Relaxed structures from a DFT study of PhSH adsorbed on Ru(0001), with a quarter layer of O in hcp hollows (2×2)

They can include metastable forms and reference structures, such as a clean host or a free molecule. Learned potentials proposed many of the starting structures, and made any amorphous part.

A slab (C6H6O4Ru64S), relaxed in r2SCAN+rVV10 with the first 32 atoms held:
81
Lattice="10.788 0 0 -5.394 9.3427 0 0 0 28" pbc="T T F"
Ru 0 1.557 5
Ru 2.697 1.557 5
Ru 5.394 1.557 5
Ru 8.091 1.557 5
Ru -1.349 3.893 5
Ru 1.349 3.893 5
Ru 4.045 3.893 5
Ru 6.743 3.893 5
Ru -2.697 6.229 5
Ru 0 6.229 5
Ru 2.697 6.229 5
Ru 5.394 6.229 5
Ru -4.045 8.564 5
Ru -1.349 8.564 5
Ru 1.349 8.564 5
Ru 4.045 8.564 5
Ru 1.349 0.779 7.126
Ru 4.045 0.779 7.126
Ru 6.743 0.779 7.126
Ru 9.44 0.779 7.126
Ru 0 3.114 7.126
Ru 2.697 3.114 7.126
Ru 5.394 3.114 7.126
Ru 8.091 3.114 7.126
Ru -1.349 5.45 7.126
Ru 1.349 5.45 7.126
Ru 4.045 5.45 7.126
Ru 6.743 5.45 7.126
Ru -2.697 7.786 7.126
Ru 0 7.786 7.126
Ru 2.697 7.786 7.126
Ru 5.394 7.786 7.126
Ru 0.007 1.553 9.215
Ru 5.402 1.554 9.213
Ru -2.69 6.222 9.214
Ru 2.703 6.224 9.214
Ru 2.704 1.528 9.267
Ru 8.098 1.532 9.273
Ru -1.321 3.902 9.272
Ru 1.323 3.906 9.27
Ru 4.073 3.903 9.271
Ru 6.719 3.906 9.268
Ru 0.004 6.2 9.274
Ru 5.399 6.2 9.275
Ru -4.017 8.573 9.268
Ru -1.371 8.578 9.265
Ru 1.376 8.573 9.271
Ru 4.021 8.578 9.27
Ru 2.697 3.114 11.264
Ru 8.081 3.111 11.333
Ru 0 7.786 11.264
Ru 5.394 7.787 11.266
Ru 1.447 0.723 11.352
Ru 3.975 0.735 11.361
Ru 6.819 0.719 11.353
Ru 9.367 0.722 11.358
Ru 0.013 3.205 11.357
Ru 5.378 3.198 11.352
Ru -1.258 5.412 11.361
Ru 1.275 5.409 11.363
Ru 4.127 5.402 11.363
Ru 6.658 5.419 11.359
Ru -2.693 7.874 11.357
Ru 2.694 7.871 11.362
O 0.033 1.539 12.456
O 5.4 1.553 12.514
O -2.69 6.235 12.49
O 2.706 6.226 12.504
S 7.843 3.303 13.712
H 6.822 2.452 13.964
H 8.063 0.497 14.533
C 9.087 2.392 14.601
C 8.957 1.027 14.842
H -0.468 4.145 14.777
C -0.553 3.082 14.975
C 10.002 0.346 15.453
C 0.489 2.388 15.575
H 4.518 8.624 15.633
C 0.377 1.021 15.808
H 1.393 2.916 15.854
H 1.197 0.481 16.265

A slab (C6H6O4Ru64S), relaxed in r2SCAN+rVV10 with the first 32 atoms held:
81
Lattice="10.788 0 0 -5.394 9.3427 0 0 0 28" pbc="T T F"
Ru 0 1.557 5
Ru 2.697 1.557 5
Ru 5.394 1.557 5
Ru 8.091 1.557 5
Ru -1.349 3.893 5
Ru 1.349 3.893 5
Ru 4.045 3.893 5
Ru 6.743 3.893 5
Ru -2.697 6.229 5
Ru 0 6.229 5
Ru 2.697 6.229 5
Ru 5.394 6.229 5
Ru -4.045 8.564 5
Ru -1.349 8.564 5
Ru 1.349 8.564 5
Ru 4.045 8.564 5
Ru 1.349 0.779 7.126
Ru 4.045 0.779 7.126
Ru 6.743 0.779 7.126
Ru 9.44 0.779 7.126
Ru 0 3.114 7.126
Ru 2.697 3.114 7.126
Ru 5.394 3.114 7.126
Ru 8.091 3.114 7.126
Ru -1.349 5.45 7.126
Ru 1.349 5.45 7.126
Ru 4.045 5.45 7.126
Ru 6.743 5.45 7.126
Ru -2.697 7.786 7.126
Ru 0 7.786 7.126
Ru 2.697 7.786 7.126
Ru 5.394 7.786 7.126
Ru 0.007 1.551 9.214
Ru 5.4 1.553 9.214
Ru -2.691 6.225 9.215
Ru 2.705 6.225 9.213
Ru 2.701 1.528 9.274
Ru 8.097 1.528 9.275
Ru -1.32 3.902 9.268
Ru 1.326 3.906 9.264
Ru 4.072 3.902 9.27
Ru 6.718 3.907 9.27
Ru 0.007 6.199 9.267
Ru 5.401 6.203 9.273
Ru -4.019 8.574 9.274
Ru -1.374 8.578 9.27
Ru 1.376 8.575 9.271
Ru 4.023 8.578 9.268
Ru 2.697 3.115 11.264
Ru 8.091 3.115 11.266
Ru 0 7.785 11.264
Ru 5.386 7.781 11.336
Ru 1.439 0.74 11.362
Ru 3.973 0.737 11.364
Ru 6.824 0.731 11.363
Ru 9.356 0.747 11.36
Ru 0.003 3.203 11.357
Ru 5.39 3.199 11.359
Ru -1.25 5.395 11.352
Ru 1.277 5.406 11.361
Ru 4.12 5.391 11.351
Ru 6.67 5.393 11.36
Ru -2.683 7.876 11.357
Ru 2.68 7.87 11.351
O 0.007 1.564 12.49
O 5.404 1.556 12.505
O -2.663 6.212 12.458
O 2.703 6.225 12.514
S 5.162 7.963 13.723
H 4.06 7.21 13.951
H 5.119 5.106 14.363
C 6.294 6.899 14.595
C 6.045 5.535 14.731
H -3.132 8.525 14.945
C -3.311 7.462 15.061
C 7.006 4.727 15.325
H 6.82 3.663 15.422
C -2.355 6.642 15.646
C -2.584 5.276 15.77
H -1.425 7.072 15.996
H -1.83 4.638 16.214

A slab (C6H6O4Ru64S), relaxed in r2SCAN+rVV10 with the first 32 atoms held:
81
Lattice="10.788 0 0 -5.394 9.3427 0 0 0 28" pbc="T T F"
Ru 0 1.557 5
Ru 2.697 1.557 5
Ru 5.394 1.557 5
Ru 8.091 1.557 5
Ru -1.349 3.893 5
Ru 1.349 3.893 5
Ru 4.045 3.893 5
Ru 6.743 3.893 5
Ru -2.697 6.229 5
Ru 0 6.229 5
Ru 2.697 6.229 5
Ru 5.394 6.229 5
Ru -4.045 8.564 5
Ru -1.349 8.564 5
Ru 1.349 8.564 5
Ru 4.045 8.564 5
Ru 1.349 0.779 7.126
Ru 4.045 0.779 7.126
Ru 6.743 0.779 7.126
Ru 9.44 0.779 7.126
Ru 0 3.114 7.126
Ru 2.697 3.114 7.126
Ru 5.394 3.114 7.126
Ru 8.091 3.114 7.126
Ru -1.349 5.45 7.126
Ru 1.349 5.45 7.126
Ru 4.045 5.45 7.126
Ru 6.743 5.45 7.126
Ru -2.697 7.786 7.126
Ru 0 7.786 7.126
Ru 2.697 7.786 7.126
Ru 5.394 7.786 7.126
Ru 0.009 1.555 9.213
Ru 5.401 1.554 9.212
Ru -2.69 6.225 9.214
Ru 2.704 6.223 9.216
Ru 2.701 1.53 9.271
Ru 8.095 1.529 9.267
Ru -1.32 3.903 9.274
Ru 1.326 3.907 9.27
Ru 4.069 3.904 9.273
Ru 6.72 3.907 9.266
Ru 0.006 6.198 9.273
Ru 5.399 6.199 9.274
Ru -4.018 8.575 9.276
Ru -1.373 8.577 9.268
Ru 1.375 8.577 9.267
Ru 4.023 8.579 9.266
Ru 2.706 3.109 11.336
Ru 8.091 3.113 11.264
Ru 5.409 3.199 11.348
Ru 0.001 7.786 11.264
Ru 5.394 7.786 11.267
Ru 1.427 0.715 11.362
Ru 3.981 0.719 11.35
Ru 6.824 0.734 11.362
Ru 9.361 0.737 11.357
Ru -0.01 3.201 11.36
Ru -1.267 5.402 11.364
Ru 1.266 5.416 11.356
Ru 4.14 5.411 11.363
Ru 6.672 5.404 11.359
Ru -2.695 7.87 11.364
Ru 2.695 7.889 11.35
O -0.002 1.547 12.49
O 5.398 1.552 12.513
O -2.693 6.225 12.505
O 2.701 6.256 12.457
S 2.668 2.822 13.722
H 3.87 2.242 13.946
H 5.166 4.212 14.352
C 3.027 4.335 14.592
C 4.334 4.801 14.722
H 0.939 4.707 14.944
C 1.95 5.082 15.058
C 4.556 6.04 15.31
H 5.571 6.411 15.402
C 2.186 6.321 15.638
C 3.484 6.805 15.756
H 1.35 6.915 15.988
H 3.661 7.779 16.195

A slab (C6H6O4Ru64S), relaxed in r2SCAN+rVV10 with the first 32 atoms held:
81
Lattice="10.788 0 0 -5.394 9.3427 0 0 0 28" pbc="T T F"
Ru 0 1.557 5
Ru 2.697 1.557 5
Ru 5.394 1.557 5
Ru 8.091 1.557 5
Ru -1.349 3.893 5
Ru 1.349 3.893 5
Ru 4.045 3.893 5
Ru 6.743 3.893 5
Ru -2.697 6.229 5
Ru 0 6.229 5
Ru 2.697 6.229 5
Ru 5.394 6.229 5
Ru -4.045 8.564 5
Ru -1.349 8.564 5
Ru 1.349 8.564 5
Ru 4.045 8.564 5
Ru 1.349 0.779 7.126
Ru 4.045 0.779 7.126
Ru 6.743 0.779 7.126
Ru 9.44 0.779 7.126
Ru 0 3.114 7.126
Ru 2.697 3.114 7.126
Ru 5.394 3.114 7.126
Ru 8.091 3.114 7.126
Ru -1.349 5.45 7.126
Ru 1.349 5.45 7.126
Ru 4.045 5.45 7.126
Ru 6.743 5.45 7.126
Ru -2.697 7.786 7.126
Ru 0 7.786 7.126
Ru 2.697 7.786 7.126
Ru 5.394 7.786 7.126
Ru 0.007 1.555 9.213
Ru 5.399 1.554 9.213
Ru -2.69 6.225 9.215
Ru 2.703 6.223 9.216
Ru 2.703 1.53 9.271
Ru 8.096 1.529 9.267
Ru -1.323 3.904 9.269
Ru 1.329 3.907 9.27
Ru 4.07 3.904 9.274
Ru 6.718 3.906 9.271
Ru 0.005 6.2 9.273
Ru 5.398 6.199 9.273
Ru -4.018 8.573 9.271
Ru -1.372 8.579 9.272
Ru 1.375 8.577 9.268
Ru 4.023 8.58 9.264
Ru 2.688 3.11 11.336
Ru 8.091 3.114 11.264
Ru -0.013 3.197 11.348
Ru 0 7.787 11.267
Ru 5.393 7.786 11.264
Ru 1.422 0.715 11.352
Ru 3.976 0.72 11.36
Ru 6.829 0.733 11.358
Ru 9.365 0.739 11.361
Ru 5.406 3.202 11.36
Ru -1.269 5.399 11.358
Ru 1.264 5.415 11.361
Ru 4.139 5.411 11.358
Ru 6.671 5.407 11.364
Ru -2.698 7.87 11.364
Ru 2.698 7.889 11.351
O 5.408 1.548 12.489
O 0.007 1.551 12.513
O -2.686 6.225 12.505
O 2.709 6.256 12.458
S 2.731 2.828 13.725
H 1.542 2.22 13.944
H 0.199 4.174 14.315
C 2.331 4.333 14.591
C 1.015 4.778 14.698
H 4.405 4.738 14.98
C 3.386 5.096 15.078
C 0.761 6.012 15.283
H -0.261 6.365 15.356
C 3.12 6.331 15.655
C 1.813 6.794 15.749
H 3.94 6.937 16.02
H 1.613 7.764 16.185

A slab (C6H6O4Ru64S), relaxed in r2SCAN+rVV10 with the first 32 atoms held:
81
Lattice="10.788 0 0 -5.394 9.3427 0 0 0 28" pbc="T T F"
Ru 0 1.557 5
Ru 2.697 1.557 5
Ru 5.394 1.557 5
Ru 8.091 1.557 5
Ru -1.349 3.893 5
Ru 1.349 3.893 5
Ru 4.045 3.893 5
Ru 6.743 3.893 5
Ru -2.697 6.229 5
Ru 0 6.229 5
Ru 2.697 6.229 5
Ru 5.394 6.229 5
Ru -4.045 8.564 5
Ru -1.349 8.564 5
Ru 1.349 8.564 5
Ru 4.045 8.564 5
Ru 1.349 0.779 7.126
Ru 4.045 0.779 7.126
Ru 6.743 0.779 7.126
Ru 9.44 0.779 7.126
Ru 0 3.114 7.126
Ru 2.697 3.114 7.126
Ru 5.394 3.114 7.126
Ru 8.091 3.114 7.126
Ru -1.349 5.45 7.126
Ru 1.349 5.45 7.126
Ru 4.045 5.45 7.126
Ru 6.743 5.45 7.126
Ru -2.697 7.786 7.126
Ru 0 7.786 7.126
Ru 2.697 7.786 7.126
Ru 5.394 7.786 7.126
Ru 2.697 1.548 9.23
Ru -0.004 1.556 9.222
Ru 5.405 1.552 9.235
Ru 4.043 3.916 9.218
Ru -2.7 6.231 9.212
Ru 2.707 6.228 9.233
Ru -4.02 8.571 9.248
Ru -1.358 8.558 9.229
Ru 1.375 8.563 9.229
Ru 8.108 1.556 9.257
Ru -1.341 3.89 9.287
Ru 1.328 3.901 9.27
Ru 6.758 3.919 9.266
Ru 0.015 6.207 9.269
Ru 5.417 6.198 9.276
Ru 4.029 8.579 9.256
Ru 1.38 0.73 11.336
Ru 6.758 0.733 11.298
Ru 9.36 0.719 11.345
Ru 3.981 0.814 11.33
Ru 2.725 3.064 11.299
Ru 5.37 3.167 11.297
Ru -1.242 5.413 11.341
Ru 4.072 5.437 11.325
Ru 0.034 7.79 11.272
Ru 5.407 7.795 11.261
Ru -2.716 7.886 11.342
Ru 2.708 7.868 11.331
Ru 8.05 3.089 11.427
Ru 0.002 3.197 11.368
Ru 1.274 5.407 11.361
Ru 6.716 5.446 11.47
H -1.285 8.612 12.3
O -0.021 1.544 12.498
O -2.55 6.333 12.486
O 2.668 6.263 12.505
O 6.43 0.602 13.25
S 3.557 2.015 13.316
C 5.207 2.713 13.389
C 5.295 4.124 13.448
C 7.691 2.583 13.617
C 7.752 3.976 13.626
H 4.386 4.7 13.628
C 6.556 4.801 13.57
C 6.386 1.849 13.862
H 8.571 2.029 13.935
H -2.104 4.466 13.875
H 6.57 5.749 14.097
H 6.27 1.674 14.949

A slab (C6H6O4Ru64S), relaxed in r2SCAN+rVV10 with the first 32 atoms held:
81
Lattice="10.788 0 0 -5.394 9.3427 0 0 0 28" pbc="T T F"
Ru 0 1.557 5
Ru 2.697 1.557 5
Ru 5.394 1.557 5
Ru 8.091 1.557 5
Ru -1.349 3.893 5
Ru 1.349 3.893 5
Ru 4.045 3.893 5
Ru 6.743 3.893 5
Ru -2.697 6.229 5
Ru 0 6.229 5
Ru 2.697 6.229 5
Ru 5.394 6.229 5
Ru -4.045 8.564 5
Ru -1.349 8.564 5
Ru 1.349 8.564 5
Ru 4.045 8.564 5
Ru 1.349 0.779 7.126
Ru 4.045 0.779 7.126
Ru 6.743 0.779 7.126
Ru 9.44 0.779 7.126
Ru 0 3.114 7.126
Ru 2.697 3.114 7.126
Ru 5.394 3.114 7.126
Ru 8.091 3.114 7.126
Ru -1.349 5.45 7.126
Ru 1.349 5.45 7.126
Ru 4.045 5.45 7.126
Ru 6.743 5.45 7.126
Ru -2.697 7.786 7.126
Ru 0 7.786 7.126
Ru 2.697 7.786 7.126
Ru 5.394 7.786 7.126
Ru 0.007 1.555 9.213
Ru 5.399 1.554 9.213
Ru -2.69 6.225 9.215
Ru 2.703 6.223 9.216
Ru 2.703 1.53 9.271
Ru 8.096 1.529 9.267
Ru -1.322 3.904 9.269
Ru 1.329 3.907 9.27
Ru 4.071 3.904 9.274
Ru 6.718 3.906 9.271
Ru 0.005 6.199 9.273
Ru 5.398 6.199 9.273
Ru -4.018 8.573 9.271
Ru -1.372 8.579 9.272
Ru 1.375 8.577 9.268
Ru 4.023 8.58 9.264
Ru 2.688 3.109 11.336
Ru 8.091 3.114 11.264
Ru -0.013 3.198 11.348
Ru 0 7.787 11.267
Ru 5.393 7.786 11.264
Ru 1.422 0.715 11.352
Ru 3.976 0.72 11.359
Ru 6.829 0.733 11.358
Ru 9.365 0.739 11.361
Ru 5.406 3.202 11.359
Ru -1.269 5.399 11.359
Ru 1.264 5.415 11.361
Ru 4.139 5.411 11.358
Ru 6.671 5.407 11.364
Ru -2.698 7.87 11.364
Ru 2.698 7.889 11.351
O 5.408 1.548 12.489
O 0.007 1.551 12.514
O -2.686 6.225 12.505
O 2.709 6.256 12.458
S 2.734 2.825 13.724
H 1.539 2.23 13.947
H 0.219 4.194 14.331
C 2.354 4.334 14.592
C 1.043 4.79 14.709
H 4.435 4.721 14.966
C 3.42 5.088 15.07
C 0.804 6.027 15.295
H -0.214 6.389 15.376
C 3.169 6.325 15.649
C 1.866 6.799 15.752
H 3.997 6.925 16.008
H 1.677 7.772 16.191

A slab (C6H6O4Ru64S), relaxed in rev-vdW-DF2 with the first 32 atoms held:
81
Lattice="10.8452 0 0 -5.4226 9.3922 0 0 0 28.1484" pbc="T T F"
Ru 0 1.565 5.027
Ru 2.711 1.565 5.027
Ru 5.423 1.565 5.027
Ru 8.134 1.565 5.027
Ru -1.356 3.914 5.027
Ru 1.356 3.914 5.027
Ru 4.066 3.914 5.027
Ru 6.779 3.914 5.027
Ru -2.711 6.262 5.027
Ru 0 6.262 5.027
Ru 2.711 6.262 5.027
Ru 5.423 6.262 5.027
Ru -4.066 8.609 5.027
Ru -1.356 8.609 5.027
Ru 1.356 8.609 5.027
Ru 4.066 8.609 5.027
Ru 1.356 0.783 7.164
Ru 4.066 0.783 7.164
Ru 6.779 0.783 7.164
Ru 9.49 0.783 7.164
Ru 0 3.131 7.164
Ru 2.711 3.131 7.164
Ru 5.423 3.131 7.164
Ru 8.134 3.131 7.164
Ru -1.356 5.479 7.164
Ru 1.356 5.479 7.164
Ru 4.066 5.479 7.164
Ru 6.779 5.479 7.164
Ru -2.711 7.827 7.164
Ru 0 7.827 7.164
Ru 2.711 7.827 7.164
Ru 5.423 7.827 7.164
Ru 2.717 1.538 9.314
Ru 8.14 1.542 9.319
Ru 0.006 1.561 9.266
Ru 5.43 1.562 9.263
Ru -1.331 3.922 9.32
Ru 1.332 3.926 9.317
Ru 4.091 3.924 9.317
Ru 6.757 3.926 9.315
Ru 0.003 6.234 9.321
Ru 5.428 6.234 9.321
Ru -2.705 6.256 9.264
Ru 2.717 6.258 9.265
Ru -4.041 8.618 9.315
Ru -1.377 8.622 9.312
Ru 1.38 8.618 9.316
Ru 4.044 8.623 9.316
Ru 2.711 3.13 11.326
Ru 0 7.828 11.326
Ru 5.423 7.827 11.328
Ru 1.451 0.729 11.413
Ru 3.997 0.741 11.422
Ru 6.851 0.724 11.409
Ru 9.419 0.727 11.419
Ru 8.126 3.124 11.396
Ru 0.013 3.219 11.415
Ru 5.404 3.212 11.408
Ru -1.267 5.441 11.421
Ru 1.284 5.439 11.423
Ru 4.147 5.432 11.423
Ru 6.696 5.45 11.419
Ru -2.709 7.914 11.418
Ru 2.707 7.909 11.418
O 0.031 1.552 12.529
O 5.43 1.564 12.581
O -2.704 6.267 12.558
O 2.721 6.261 12.571
S 7.901 3.308 13.796
H 6.765 2.583 14.012
H 7.759 0.431 14.417
C 8.992 2.194 14.682
C 8.695 0.834 14.811
H -0.438 3.784 15.063
C -0.659 2.72 15.178
C 4.193 9.384 15.433
H 3.969 8.319 15.524
C 0.257 1.866 15.791
C -0.022 0.504 15.912
H 1.199 2.269 16.166
H -4.718 9.231 16.381

A slab (C6H6O4Ru64S), relaxed in vdW-DF2 with the first 32 atoms held:
81
Lattice="11.1785 0 0 -5.5893 9.6809 0 0 0 29.0136" pbc="T T F"
Ru 0 1.613 5.181
Ru 2.795 1.613 5.181
Ru 5.589 1.613 5.181
Ru 8.384 1.613 5.181
Ru -1.398 4.034 5.181
Ru 1.398 4.034 5.181
Ru 4.191 4.034 5.181
Ru 6.987 4.034 5.181
Ru -2.795 6.455 5.181
Ru 0 6.455 5.181
Ru 2.795 6.455 5.181
Ru 5.589 6.455 5.181
Ru -4.191 8.874 5.181
Ru -1.398 8.874 5.181
Ru 1.398 8.874 5.181
Ru 4.191 8.874 5.181
Ru 1.398 0.807 7.384
Ru 4.191 0.807 7.384
Ru 6.987 0.807 7.384
Ru 9.782 0.807 7.384
Ru 0 3.227 7.384
Ru 2.795 3.227 7.384
Ru 5.589 3.227 7.384
Ru 8.384 3.227 7.384
Ru -1.398 5.647 7.384
Ru 1.398 5.647 7.384
Ru 4.191 5.647 7.384
Ru 6.987 5.647 7.384
Ru -2.795 8.068 7.384
Ru 0 8.068 7.384
Ru 2.795 8.068 7.384
Ru 5.589 8.068 7.384
Ru 0.006 1.611 9.541
Ru 5.595 1.611 9.54
Ru -2.789 6.449 9.54
Ru 2.8 6.45 9.54
Ru 2.802 1.58 9.605
Ru 8.389 1.589 9.615
Ru -1.372 4.044 9.614
Ru 1.368 4.049 9.604
Ru 4.222 4.047 9.607
Ru 6.963 4.047 9.609
Ru 0.003 6.421 9.609
Ru 5.593 6.422 9.609
Ru -4.16 8.886 9.605
Ru -1.424 8.89 9.601
Ru 1.427 8.886 9.607
Ru 4.164 8.891 9.604
Ru 2.794 3.227 11.666
Ru -0.001 8.069 11.666
Ru 5.589 8.069 11.667
Ru 1.506 0.746 11.772
Ru 7.076 0.737 11.766
Ru 9.698 0.742 11.766
Ru 4.109 0.757 11.779
Ru 8.375 3.224 11.751
Ru 0.015 3.331 11.767
Ru 5.57 3.326 11.765
Ru -1.292 5.604 11.772
Ru 1.313 5.601 11.776
Ru 4.285 5.592 11.777
Ru 6.888 5.614 11.768
Ru -2.791 8.171 11.775
Ru 2.792 8.165 11.776
O 0.024 1.599 12.873
O 5.602 1.612 12.921
O -2.787 6.455 12.899
O 2.803 6.451 12.914
S 8.137 3.415 14.294
H 7.182 2.483 14.53
C 9.472 2.589 15.199
H 8.555 0.63 15.252
H -0.552 4.415 15.275
C 9.421 1.226 15.516
C -0.581 3.36 15.521
C 0.51 2.751 16.146
C 10.514 0.631 16.153
H 1.386 3.341 16.383
H 4.892 9.256 16.391
C 0.473 1.387 16.458
H 1.323 0.916 16.935

A slab (C6H6O4Ru64S), relaxed in rev-vdW-DF2 with the first 32 atoms held:
81
Lattice="10.8452 0 0 -5.4226 9.3922 0 0 0 28.1484" pbc="T T F"
Ru 0 1.565 5.027
Ru 2.711 1.565 5.027
Ru 5.423 1.565 5.027
Ru 8.134 1.565 5.027
Ru -1.356 3.914 5.027
Ru 1.356 3.914 5.027
Ru 4.066 3.914 5.027
Ru 6.779 3.914 5.027
Ru -2.711 6.262 5.027
Ru 0 6.262 5.027
Ru 2.711 6.262 5.027
Ru 5.423 6.262 5.027
Ru -4.066 8.609 5.027
Ru -1.356 8.609 5.027
Ru 1.356 8.609 5.027
Ru 4.066 8.609 5.027
Ru 1.356 0.783 7.164
Ru 4.066 0.783 7.164
Ru 6.779 0.783 7.164
Ru 9.49 0.783 7.164
Ru 0 3.131 7.164
Ru 2.711 3.131 7.164
Ru 5.423 3.131 7.164
Ru 8.134 3.131 7.164
Ru -1.356 5.479 7.164
Ru 1.356 5.479 7.164
Ru 4.066 5.479 7.164
Ru 6.779 5.479 7.164
Ru -2.711 7.827 7.164
Ru 0 7.827 7.164
Ru 2.711 7.827 7.164
Ru 5.423 7.827 7.164
Ru -0.003 1.565 9.27
Ru 2.71 1.558 9.279
Ru 5.434 1.561 9.285
Ru 8.149 1.565 9.307
Ru -1.349 3.911 9.334
Ru 1.336 3.921 9.318
Ru 4.064 3.935 9.267
Ru 6.795 3.938 9.314
Ru 0.015 6.241 9.316
Ru 5.445 6.234 9.322
Ru -2.713 6.263 9.263
Ru 2.722 6.261 9.28
Ru -4.045 8.617 9.296
Ru -1.363 8.604 9.277
Ru 1.38 8.607 9.278
Ru 4.053 8.623 9.304
Ru 0.033 7.83 11.332
Ru 5.436 7.836 11.323
Ru 1.386 0.735 11.397
Ru 6.793 0.737 11.362
Ru 9.416 0.724 11.403
Ru 4.008 0.818 11.388
Ru 2.741 3.082 11.364
Ru 0.002 3.212 11.427
Ru 5.4 3.181 11.357
Ru -1.249 5.442 11.4
Ru 1.286 5.438 11.421
Ru 4.092 5.468 11.383
Ru -2.731 7.928 11.4
Ru 2.723 7.906 11.392
Ru 8.093 3.105 11.49
Ru 6.753 5.477 11.525
H -1.286 8.66 12.375
O -0.02 1.556 12.567
O 2.682 6.295 12.575
O -2.563 6.367 12.55
O 6.467 0.613 13.32
S 3.583 2.028 13.383
C 5.242 2.733 13.45
C 5.328 4.15 13.512
C 6.594 4.829 13.634
C 7.733 2.601 13.68
C 7.795 4.002 13.685
H 4.414 4.728 13.705
C 6.423 1.872 13.931
H -2.113 4.495 13.944
H 8.617 2.045 14.008
H 6.607 5.784 14.166
H 6.306 1.697 15.027

A slab (C6H6O4Ru64S), relaxed in vdW-DF2 with the first 32 atoms held:
81
Lattice="11.1785 0 0 -5.5893 9.6809 0 0 0 29.0136" pbc="T T F"
Ru 0 1.613 5.181
Ru 2.795 1.613 5.181
Ru 5.589 1.613 5.181
Ru 8.384 1.613 5.181
Ru -1.398 4.034 5.181
Ru 1.398 4.034 5.181
Ru 4.191 4.034 5.181
Ru 6.987 4.034 5.181
Ru -2.795 6.455 5.181
Ru 0 6.455 5.181
Ru 2.795 6.455 5.181
Ru 5.589 6.455 5.181
Ru -4.191 8.874 5.181
Ru -1.398 8.874 5.181
Ru 1.398 8.874 5.181
Ru 4.191 8.874 5.181
Ru 1.398 0.807 7.384
Ru 4.191 0.807 7.384
Ru 6.987 0.807 7.384
Ru 9.782 0.807 7.384
Ru 0 3.227 7.384
Ru 2.795 3.227 7.384
Ru 5.589 3.227 7.384
Ru 8.384 3.227 7.384
Ru -1.398 5.647 7.384
Ru 1.398 5.647 7.384
Ru 4.191 5.647 7.384
Ru 6.987 5.647 7.384
Ru -2.795 8.068 7.384
Ru 0 8.068 7.384
Ru 2.795 8.068 7.384
Ru 5.589 8.068 7.384
Ru -0.001 1.612 9.544
Ru 4.188 4.058 9.546
Ru 2.792 1.602 9.566
Ru 5.601 1.606 9.583
Ru 8.398 1.609 9.604
Ru -1.384 4.031 9.625
Ru 1.377 4.041 9.612
Ru 7.001 4.059 9.599
Ru 0.017 6.431 9.601
Ru 5.617 6.42 9.606
Ru -2.804 6.453 9.553
Ru 2.806 6.453 9.553
Ru -4.162 8.883 9.585
Ru -1.407 8.869 9.566
Ru 1.424 8.875 9.562
Ru 4.173 8.89 9.59
Ru 1.435 0.75 11.746
Ru 7.015 0.766 11.725
Ru 2.833 3.175 11.704
Ru 5.568 3.278 11.682
Ru -1.276 5.608 11.748
Ru 4.224 5.639 11.71
Ru 0.039 8.072 11.676
Ru 5.606 8.075 11.66
Ru 2.803 8.166 11.744
Ru 9.694 0.735 11.755
Ru 4.112 0.843 11.755
Ru 8.345 3.197 11.797
Ru 0.005 3.326 11.782
Ru 1.311 5.602 11.775
Ru -2.819 8.188 11.763
Ru 6.929 5.623 11.896
H -1.279 8.914 12.709
O -0.025 1.603 12.906
O -2.655 6.544 12.888
O 2.776 6.484 12.91
O 6.702 0.737 13.731
S 3.762 2.13 13.82
C 5.427 2.872 13.892
C 5.51 4.278 14.053
C 7.936 2.768 14.197
H 4.599 4.854 14.181
C 6.766 4.959 14.18
C 7.971 4.155 14.256
C 6.623 1.998 14.367
H -2.273 4.662 14.448
H 8.826 2.208 14.463
H 6.776 5.951 14.612
H 6.478 1.786 15.443
